Relaxed crystal structures

ScBeCF (P63mc), relaxed in r2SCAN:
{"group": "P6_3mc", "cell": {"a": 3.185, "c": 9.693}, "sites": [["Sc", "2b", "1/3", "2/3", 0], ["Be", "2a", 0, 0, 0.1865], ["C", "2b", "1/3", "2/3", 0.6193], ["F", "2a", 0, 0, 0.3587]]}

ScBeCH (P63mc), relaxed in r2SCAN:
{"group": "P6_3mc", "cell": {"a": 3.27, "c": 7.709}, "sites": [["Sc", "2b", "1/3", "2/3", 0], ["Be", "2a", 0, 0, 0.2285], ["C", "2b", "1/3", "2/3", 0.6699], ["H", "2a", 0, 0, 0.4133]]}

ScBeCCl (P63mc), relaxed in r2SCAN:
{"group": "P6_3mc", "cell": {"a": 3.27, "c": 11.615}, "sites": [["Sc", "2b", "1/3", "2/3", 0], ["Be", "2a", 0, 0, 0.1517], ["C", "2b", "1/3", "2/3", 0.5976], ["Cl", "2a", 0, 0, 0.3406]]}

ScMgCCl (P63mc), relaxed in r2SCAN:
{"group": "P6_3mc", "cell": {"a": 3.467, "c": 12.899}, "sites": [["Sc", "2b", "1/3", "2/3", 0], ["Mg", "2a", 0, 0, 0.162], ["C", "2b", "1/3", "2/3", 0.5798], ["Cl", "2a", 0, 0, 0.3543]]}

ScMgCF (P63mc), relaxed in r2SCAN:
{"group": "P6_3mc", "cell": {"a": 3.382, "c": 11.034}, "sites": [["Sc", "2b", "1/3", "2/3", 0], ["Mg", "2a", 0, 0, 0.1927], ["C", "2b", "1/3", "2/3", 0.5962], ["F", "2a", 0, 0, 0.3717]]}

Sc2CO (P63mc), relaxed in r2SCAN:
{"group": "P6_3mc", "cell": {"a": 3.35, "c": 11.09}, "sites": [["Sc", "2b", "1/3", "2/3", 0], ["Sc", "2a", 0, 0, 0.223], ["C", "2b", "1/3", "2/3", 0.6295], ["O", "2a", 0, 0, 0.4084]]}

CaScCCl (P63mc), relaxed in r2SCAN:
{"group": "P6_3mc", "cell": {"a": 3.625, "c": 13.873}, "sites": [["Ca", "2b", "1/3", "2/3", 0], ["Sc", "2a", 0, 0, 0.1749], ["C", "2b", "1/3", "2/3", 0.6129], ["Cl", "2a", 0, 0, 0.3636]]}

CaScCH (P63mc), relaxed in r2SCAN:
{"group": "P6_3mc", "cell": {"a": 3.6, "c": 11.389}, "sites": [["Ca", "2b", "1/3", "2/3", 0], ["Sc", "2a", 0, 0, 0.213], ["C", "2b", "1/3", "2/3", 0.6419], ["H", "2a", 0, 0, 0.3963]]}

CaScCCl (P63mc), relaxed in r2SCAN:
{"group": "P6_3mc", "cell": {"a": 3.589, "c": 14.098}, "sites": [["Sc", "2b", "1/3", "2/3", 0], ["Ca", "2a", 0, 0, 0.1717], ["C", "2b", "1/3", "2/3", 0.5723], ["Cl", "2a", 0, 0, 0.3672]]}

ScMgCBr (P63mc), relaxed in r2SCAN:
{"group": "P6_3mc", "cell": {"a": 3.518, "c": 13.454}, "sites": [["Sc", "2b", "1/3", "2/3", 0], ["Mg", "2a", 0, 0, 0.1537], ["C", "2b", "1/3", "2/3", 0.5755], ["Br", "2a", 0, 0, 0.3499]]}

CaScCF (P63mc), relaxed in r2SCAN:
{"group": "P6_3mc", "cell": {"a": 3.578, "c": 11.643}, "sites": [["Ca", "2b", "1/3", "2/3", 0], ["Sc", "2a", 0, 0, 0.2104], ["C", "2b", "1/3", "2/3", 0.6382], ["F", "2a", 0, 0, 0.394]]}

ScSiCN (P63mc), relaxed in r2SCAN:
{"group": "P6_3mc", "cell": {"a": 3.172, "c": 10.248}, "sites": [["Sc", "2b", "1/3", "2/3", 0], ["Si", "2a", 0, 0, 0.2372], ["C", "2b", "1/3", "2/3", 0.671], ["N", "2a", 0, 0, 0.4045]]}
